Relaxed point defects in Ru2Si3 (Pbcn)

Each is one defect in a periodic cell, named by the atoms that it adds and removes. Nearby atoms may have rearranged, and its site needn't be the most stable one. Unless it was free, the lattice is the bulk crystal's, which may come from another functional.

One interstitial Co atom (CoRu32Si48, charge +3, atomic moments summing to 2.1 μB), relaxed in r2SCAN:
81
Lattice="0 8.9462 -5.5363 0 8.9462 5.5363 11.0841 0 0" pbc="T T T"
Si 2.016 8.355 -5.03
Ru 0.002 9.223 -4.153
Ru 5.545 9.621 -4.153
Ru 2.712 10.651 -4.238
Ru 8.376 10.651 -4.068
Si 4.109 7.981 -3.342
Si 9.072 8.355 -3.276
Si 0.828 7.055 -3.067
Si 4.727 11.563 -3.08
Si 6.348 6.331 -2.479
Si 3.547 5.031 -2.297
Si 2.014 9.512 -2.289
Si 10.17 10.646 -2.32
Si 3.653 14.046 -2.263
Si 9.558 5.32 -2.199
Si 7.022 9.858 -2.202
Si 9.574 14.312 -2.19
Ru 2.813 2.792 -1.472
Ru 2.72 7.26 -1.457
Ru 2.834 11.766 -1.462
Ru 0.032 12.713 -1.505
Ru 5.52 4.102 -1.386
Ru 5.54 8.263 -1.388
Ru 0.008 8.598 -1.387
Ru 5.568 13.048 -1.383
Ru 8.255 2.82 -1.307
Ru 11.056 3.767 -1.264
Ru 8.356 7.258 -1.314
Ru 8.276 11.738 -1.297
Si 1.516 5.364 -0.58
Si 4.1 9.895 -0.586
Si 1.531 14.266 -0.571
Si 7.436 5.1 -0.507
Si 7.541 13.977 -0.474
Si 0.919 1.7 -0.45
Si 9.058 9.457 -0.435
Si 4.715 6.318 -0.329
Si 0.85 10.806 -0.321
Si 4.74 15.277 -0.29
Si 6.362 2.617 0.31
Si 10.262 7.14 0.321
Si 6.363 11.561 0.324
Si 10.26 16.001 0.297
Si 3.625 3.883 0.435
Si 2 8.391 0.473
Si 3.561 12.841 0.496
Si 9.344 3.864 0.567
Si 6.983 7.984 0.58
Si 9.639 12.457 0.557
Si 6.978 16.925 0.572
Ru 2.812 6.116 1.316
Ru 2.729 10.621 1.3
Ru 2.821 15.082 1.311
Co 0.002 2.683 1.383
Ru 5.544 4.853 1.383
Ru 0.002 5.232 1.383
Ru 0.002 9.318 1.383
Ru 5.544 9.613 1.384
Ru 5.544 13.773 1.383
Ru 0.003 14.057 1.383
Ru 8.275 6.117 1.451
Ru 8.359 10.621 1.467
Ru 8.267 15.082 1.455
Si 1.745 3.864 2.2
Si 4.105 7.984 2.187
Si 1.448 12.455 2.21
Si 7.464 3.883 2.332
Si 9.088 8.391 2.293
Si 7.527 12.841 2.271
Si 0.826 7.14 2.446
Si 4.726 11.561 2.443
Si 6.373 6.318 3.096
Si 10.238 10.806 3.088
Si 2.031 9.457 3.202
Si 6.99 9.894 3.353
Ru 2.732 7.258 4.08
Ru 8.367 7.26 4.223
Ru 5.549 8.264 4.154
Ru 11.08 8.598 4.153
Si 4.067 9.859 4.969
Si 9.074 9.512 5.056

One interstitial Co atom (CoRu32Si48, charge +1), relaxed in r2SCAN:
81
Lattice="0 8.9462 -5.5363 0 8.9462 5.5363 11.0841 0 0" pbc="T T T"
Si 7.026 8.029 -4.963
Si 2.026 8.359 -5.029
Ru 0.002 9.144 -4.152
Ru 5.545 9.627 -4.153
Ru 2.761 10.63 -4.23
Ru 8.328 10.63 -4.077
Si 4.061 8.032 -3.343
Si 9.061 8.359 -3.278
Si 0.813 7.073 -3.089
Si 4.735 11.568 -3.079
Si 6.347 6.331 -2.49
Si 10.21 10.656 -2.403
Si 3.538 5.023 -2.29
Si 1.99 9.51 -2.307
Si 3.634 14.034 -2.256
Si 9.586 5.345 -2.198
Si 7.018 9.849 -2.195
Si 9.6 14.333 -2.194
Ru 2.812 2.781 -1.463
Ru 2.722 7.256 -1.456
Ru 2.839 11.758 -1.463
Ru 0.03 12.713 -1.494
Ru 5.519 4.101 -1.385
Ru 5.538 8.255 -1.389
Ru 0.012 8.6 -1.367
Ru 5.569 13.048 -1.385
Ru 8.25 2.812 -1.307
Ru 11.057 3.766 -1.276
Ru 8.356 7.259 -1.316
Ru 8.276 11.726 -1.306
Si 1.493 5.381 -0.577
Si 4.081 9.872 -0.585
Si 1.502 14.291 -0.571
Si 7.455 5.087 -0.513
Si 9.075 9.478 -0.46
Si 7.551 13.97 -0.482
Si 0.878 1.709 -0.366
Si 4.714 6.31 -0.333
Si 0.844 10.799 -0.337
Si 4.742 15.277 -0.279
Si 6.354 2.622 0.31
Si 10.256 7.149 0.327
Si 6.365 11.562 0.324
Si 10.276 16.019 0.32
Si 3.614 3.883 0.446
Si 1.991 8.391 0.469
Si 9.646 12.449 0.546
Si 3.551 12.841 0.495
Si 9.365 3.828 0.593
Si 6.99 7.991 0.577
Ru 2.821 6.12 1.318
Ru 2.728 10.617 1.304
Ru 2.826 15.075 1.312
Co 0.003 2.748 1.383
Ru 5.544 4.851 1.383
Ru 0.003 5.257 1.383
Ru 8.266 6.121 1.449
Ru 0.002 9.331 1.383
Ru 5.545 9.613 1.383
Ru 5.544 13.763 1.384
Ru 0.002 14.048 1.384
Ru 8.359 10.617 1.462
Ru 8.263 15.073 1.453
Si 1.724 3.828 2.174
Si 4.099 7.991 2.189
Si 1.438 12.444 2.221
Si 7.475 3.883 2.321
Si 9.096 8.391 2.296
Si 7.537 12.84 2.272
Si 0.833 7.149 2.439
Si 4.723 11.562 2.442
Si 6.374 6.31 3.099
Si 10.244 10.799 3.103
Si 2.014 9.478 3.227
Si 7.007 9.874 3.352
Ru 2.733 7.259 4.083
Ru 11.077 8.6 4.134
Ru 8.367 7.257 4.223
Ru 5.55 8.255 4.156
Si 4.071 9.849 4.962
Si 9.099 9.51 5.074

One interstitial Co atom (CoRu32Si48, charge -1), relaxed in r2SCAN:
81
Lattice="0 8.9462 -5.5363 0 8.9462 5.5363 11.0841 0 0" pbc="T T T"
Si 7.037 8.033 -4.956
Si 2.022 8.366 -5.041
Ru 0.002 9.128 -4.153
Ru 5.543 9.62 -4.153
Ru 2.762 10.624 -4.232
Ru 8.327 10.624 -4.074
Si 4.05 8.033 -3.349
Si 9.066 8.366 -3.265
Si 0.823 7.081 -3.11
Si 4.728 11.571 -3.094
Si 6.348 6.312 -2.484
Si 10.262 10.712 -2.383
Si 3.517 5.006 -2.271
Si 1.974 9.51 -2.314
Si 3.604 14.01 -2.253
Si 9.674 5.445 -2.187
Si 7.017 9.833 -2.195
Ru 2.835 2.749 -1.477
Ru 2.722 7.259 -1.461
Ru 2.841 11.731 -1.461
Ru 0.004 3.789 -1.412
Ru 5.526 4.097 -1.384
Ru 5.536 8.239 -1.39
Ru 0.007 8.581 -1.366
Ru -0.001 12.736 -1.358
Ru 5.562 13.044 -1.385
Ru 8.248 2.785 -1.308
Ru 8.35 7.263 -1.311
Ru 8.253 11.694 -1.292
Si 1.357 5.491 -0.598
Si 4.08 9.856 -0.589
Si 1.415 14.39 -0.582
Si 7.485 5.064 -0.517
Si 9.078 9.481 -0.47
Si 7.571 13.952 -0.499
Si 0.826 1.765 -0.388
Si 4.711 6.289 -0.335
Si 0.836 10.789 -0.329
Si 4.74 15.258 -0.285
Si 6.361 2.625 0.325
Si 10.248 7.151 0.35
Si 6.362 11.561 0.33
Si 10.266 16.027 0.34
Si 3.576 3.889 0.44
Si 2.002 8.391 0.467
Si 3.539 12.845 0.482
Si 9.413 3.8 0.565
Si 6.99 7.98 0.585
Si 9.619 12.465 0.568
Ru 2.822 6.113 1.31
Ru 2.731 10.605 1.3
Ru 2.829 15.066 1.311
Co 0.002 2.702 1.383
Ru 5.544 4.83 1.383
Ru 0.002 5.274 1.383
Ru 0.002 9.31 1.384
Ru 5.545 9.604 1.384
Ru 5.544 13.748 1.383
Ru 0.002 14.06 1.384
Ru 8.266 6.114 1.457
Ru 8.356 10.605 1.466
Ru 8.26 15.066 1.455
Si 1.676 3.799 2.202
Si 4.097 7.981 2.182
Si 1.468 12.464 2.198
Si 7.513 3.889 2.327
Si 9.086 8.391 2.299
Si 7.549 12.845 2.285
Si 0.841 7.151 2.416
Si 4.726 11.561 2.436
Si 6.377 6.29 3.102
Si 10.251 10.788 3.096
Si 2.011 9.481 3.237
Si 9.733 5.494 3.364
Si 7.009 9.856 3.356
Ru 2.738 7.263 4.078
Ru 11.081 8.582 4.132
Ru 8.367 7.259 4.228
Ru 5.552 8.239 4.156
Si 4.072 9.834 4.961
Si 9.116 9.511 5.081

One interstitial Co atom (CoRu32Si48, atomic moments summing to 1 μB), relaxed in r2SCAN:
81
Lattice="0 8.9462 -5.5363 0 8.9462 5.5363 11.0841 0 0" pbc="T T T"
Si 7.034 8.037 -4.96
Si 2.021 8.362 -5.035
Ru 0.002 9.137 -4.153
Ru 5.544 9.629 -4.153
Ru 2.759 10.631 -4.231
Ru 8.329 10.632 -4.075
Si 4.053 8.039 -3.345
Si 9.067 8.362 -3.271
Si 0.815 7.072 -3.094
Si 4.731 11.571 -3.084
Si 6.346 6.327 -2.489
Si 10.232 10.682 -2.388
Si 3.532 5.018 -2.287
Si 1.983 9.509 -2.312
Si 3.625 14.028 -2.256
Si 9.61 5.373 -2.192
Si 7.022 9.841 -2.196
Si 9.638 14.351 -2.181
Ru 2.821 2.772 -1.47
Ru 2.723 7.257 -1.459
Ru 2.838 11.75 -1.46
Ru 5.521 4.101 -1.384
Ru 5.537 8.251 -1.389
Ru 0.009 8.592 -1.37
Ru 0.015 12.717 -1.421
Ru 5.567 13.047 -1.385
Ru 8.251 2.804 -1.309
Ru 11.073 3.77 -1.348
Ru 8.35 7.264 -1.313
Ru 8.267 11.718 -1.3
Si 1.454 5.401 -0.589
Si 4.08 9.867 -0.587
Si 1.479 14.318 -0.577
Si 7.464 5.082 -0.514
Si 9.076 9.479 -0.463
Si 7.558 13.964 -0.484
Si 0.857 1.735 -0.381
Si 4.712 6.303 -0.336
Si 0.842 10.786 -0.338
Si 4.743 15.273 -0.281
Si 6.358 2.625 0.315
Si 10.255 7.146 0.327
Si 6.364 11.562 0.325
Si 10.273 16.019 0.324
Si 3.598 3.887 0.445
Si 1.992 8.388 0.468
Si 3.544 12.844 0.493
Si 9.385 3.826 0.574
Si 6.99 7.989 0.581
Si 9.649 12.444 0.559
Ru 2.82 6.12 1.314
Ru 2.73 10.611 1.303
Ru 2.83 15.076 1.309
Co 0.003 2.733 1.383
Ru 5.544 4.845 1.383
Ru 0.002 5.273 1.383
Ru 0.002 9.321 1.383
Ru 5.544 9.611 1.384
Ru 5.544 13.758 1.383
Ru 0.002 14.057 1.383
Ru 8.268 6.12 1.453
Ru 8.358 10.611 1.464
Ru 8.259 15.075 1.457
Si 1.703 3.826 2.193
Si 4.099 7.988 2.186
Si 1.436 12.441 2.207
Si 7.491 3.888 2.322
Si 9.096 8.388 2.298
Si 7.544 12.844 2.274
Si 0.833 7.147 2.439
Si 4.724 11.562 2.441
Si 6.376 6.303 3.102
Si 10.246 10.786 3.105
Si 2.012 9.478 3.23
Si 7.008 9.868 3.354
Ru 2.738 7.264 4.08
Ru 11.08 8.592 4.137
Ru 8.366 7.257 4.225
Ru 5.551 8.251 4.156
Si 4.067 9.842 4.962
Si 9.106 9.509 5.079

One interstitial Co atom (CoRu32Si48, charge +2, atomic moments summing to 3 μB), relaxed in r2SCAN:
81
Lattice="0 8.9462 -5.5363 0 8.9462 5.5363 11.0841 0 0" pbc="T T T"
Si 2.013 8.357 -5.035
Ru 0.002 9.222 -4.153
Ru 5.544 9.623 -4.153
Ru 2.709 10.649 -4.239
Ru 8.38 10.649 -4.067
Si 4.101 7.989 -3.343
Si 9.075 8.358 -3.271
Si 0.832 7.057 -3.071
Si 4.723 11.566 -3.084
Si 6.347 6.326 -2.479
Si 3.541 5.025 -2.294
Si 2.008 9.51 -2.291
Si 10.19 10.669 -2.303
Si 3.643 14.039 -2.262
Si 9.586 5.351 -2.193
Si 7.026 9.851 -2.202
Si 9.609 14.33 -2.178
Ru 2.82 2.784 -1.478
Ru 2.722 7.261 -1.458
Ru 2.834 11.757 -1.46
Ru 5.521 4.101 -1.385
Ru 5.539 8.259 -1.389
Ru 0.006 8.589 -1.387
Ru 0.018 12.715 -1.442
Ru 5.567 13.048 -1.384
Ru 8.254 2.811 -1.31
Ru 11.07 3.768 -1.328
Ru 8.353 7.263 -1.312
Ru 8.268 11.73 -1.291
Si 1.481 5.383 -0.592
Si 4.098 9.888 -0.586
Si 1.503 14.296 -0.577
Si 0.899 1.723 -0.466
Si 7.445 5.093 -0.508
Si 7.548 13.971 -0.476
Si 9.06 9.459 -0.437
Si 4.714 6.311 -0.332
Si 0.849 10.793 -0.323
Si 4.741 15.272 -0.291
Si 6.365 2.619 0.315
Si 10.261 7.137 0.321
Si 6.361 11.563 0.326
Si 10.257 16.003 0.302
Si 3.609 3.887 0.434
Si 9.363 3.859 0.547
Si 2.001 8.389 0.473
Si 3.553 12.845 0.494
Si 6.984 7.984 0.582
Si 9.646 12.454 0.568
Si 6.986 16.934 0.574
Ru 2.812 6.116 1.313
Ru 2.73 10.617 1.298
Ru 2.825 15.084 1.309
Co 0.002 2.67 1.383
Ru 5.544 4.846 1.383
Ru 0.002 5.24 1.383
Ru 0.002 9.309 1.383
Ru 5.544 9.612 1.384
Ru 5.544 13.769 1.383
Ru 0.002 14.071 1.383
Ru 8.276 6.116 1.454
Ru 8.358 10.617 1.469
Ru 8.264 15.084 1.457
Si 1.725 3.859 2.219
Si 4.103 7.984 2.184
Si 1.442 12.453 2.199
Si 7.48 3.887 2.333
Si 9.088 8.389 2.293
Si 7.535 12.845 2.273
Si 0.827 7.137 2.446
Si 4.727 11.563 2.441
Si 6.374 6.311 3.099
Si 10.239 10.793 3.09
Si 2.028 9.458 3.204
Si 6.992 9.887 3.353
Ru 2.736 7.262 4.078
Ru 8.366 7.261 4.225
Ru 5.549 8.259 4.156
Ru 11.082 8.589 4.154
Si 4.063 9.852 4.968
Si 9.08 9.51 5.058

One interstitial Co atom (CoRu32Si48, charge +4, atomic moments summing to 3.1 μB), relaxed in r2SCAN:
81
Lattice="0 8.9462 -5.5363 0 8.9462 5.5363 11.0841 0 0" pbc="T T T"
Si 2.01 8.356 -5.03
Ru 0.002 9.247 -4.153
Ru 5.545 9.623 -4.154
Ru 2.69 10.662 -4.233
Ru 8.398 10.662 -4.072
Si 4.117 7.975 -3.338
Si 9.078 8.355 -3.276
Si 0.826 7.054 -3.067
Si 4.728 11.559 -3.074
Si 6.346 6.337 -2.489
Si 3.55 5.03 -2.303
Si 2.024 9.511 -2.278
Si 10.183 10.654 -2.314
Si 3.674 14.063 -2.256
Si 9.552 5.321 -2.205
Si 7.031 9.857 -2.206
Si 9.555 14.288 -2.171
Ru 2.805 2.795 -1.471
Ru 2.72 7.257 -1.456
Ru 2.842 11.761 -1.451
Ru 0.039 12.715 -1.497
Ru 5.514 4.099 -1.385
Ru 5.544 8.264 -1.388
Ru 0.01 8.598 -1.391
Ru 5.574 13.045 -1.383
Ru 8.246 2.815 -1.318
Ru 11.049 3.77 -1.272
Ru 8.357 7.26 -1.315
Ru 8.283 11.741 -1.299
Si 4.058 0.912 -0.563
Si 1.535 5.341 -0.599
Si 4.11 9.897 -0.582
Si 1.536 14.266 -0.564
Si 0.905 1.708 -0.456
Si 7.415 5.117 -0.514
Si 7.538 13.976 -0.467
Si 9.059 9.457 -0.436
Si 4.713 6.319 -0.333
Si 0.853 10.804 -0.312
Si 4.742 15.283 -0.281
Si 6.36 2.613 0.305
Si 10.273 7.129 0.309
Si 6.363 11.555 0.322
Si 10.262 16 0.297
Si 3.63 3.879 0.432
Si 9.299 3.884 0.516
Si 2.003 8.391 0.472
Si 3.562 12.84 0.504
Si 6.986 7.978 0.579
Si 9.641 12.454 0.563
Si 6.97 16.92 0.568
Ru 2.793 6.106 1.318
Ru 2.73 10.618 1.303
Ru 2.821 15.088 1.312
Co 0.002 2.742 1.383
Ru 5.544 4.858 1.383
Ru 0.002 5.189 1.383
Ru 8.295 6.106 1.449
Ru 0.002 9.304 1.383
Ru 5.544 9.605 1.384
Ru 5.544 13.774 1.383
Ru 0.002 14.059 1.383
Ru 8.358 10.618 1.464
Ru 8.267 15.087 1.454
Si 4.102 7.978 2.187
Si 1.446 12.453 2.204
Si 1.789 3.884 2.25
Si 7.459 3.879 2.335
Si 9.085 8.391 2.294
Si 7.527 12.84 2.263
Si 4.725 11.555 2.445
Si 0.816 7.129 2.457
Si 6.375 6.319 3.1
Si 10.235 10.804 3.079
Si 2.029 9.456 3.203
Si 6.98 9.896 3.348
Ru 2.731 7.26 4.081
Ru 8.368 7.257 4.222
Ru 5.544 8.264 4.155
Ru 11.078 8.598 4.158
Si 9.065 9.511 5.045
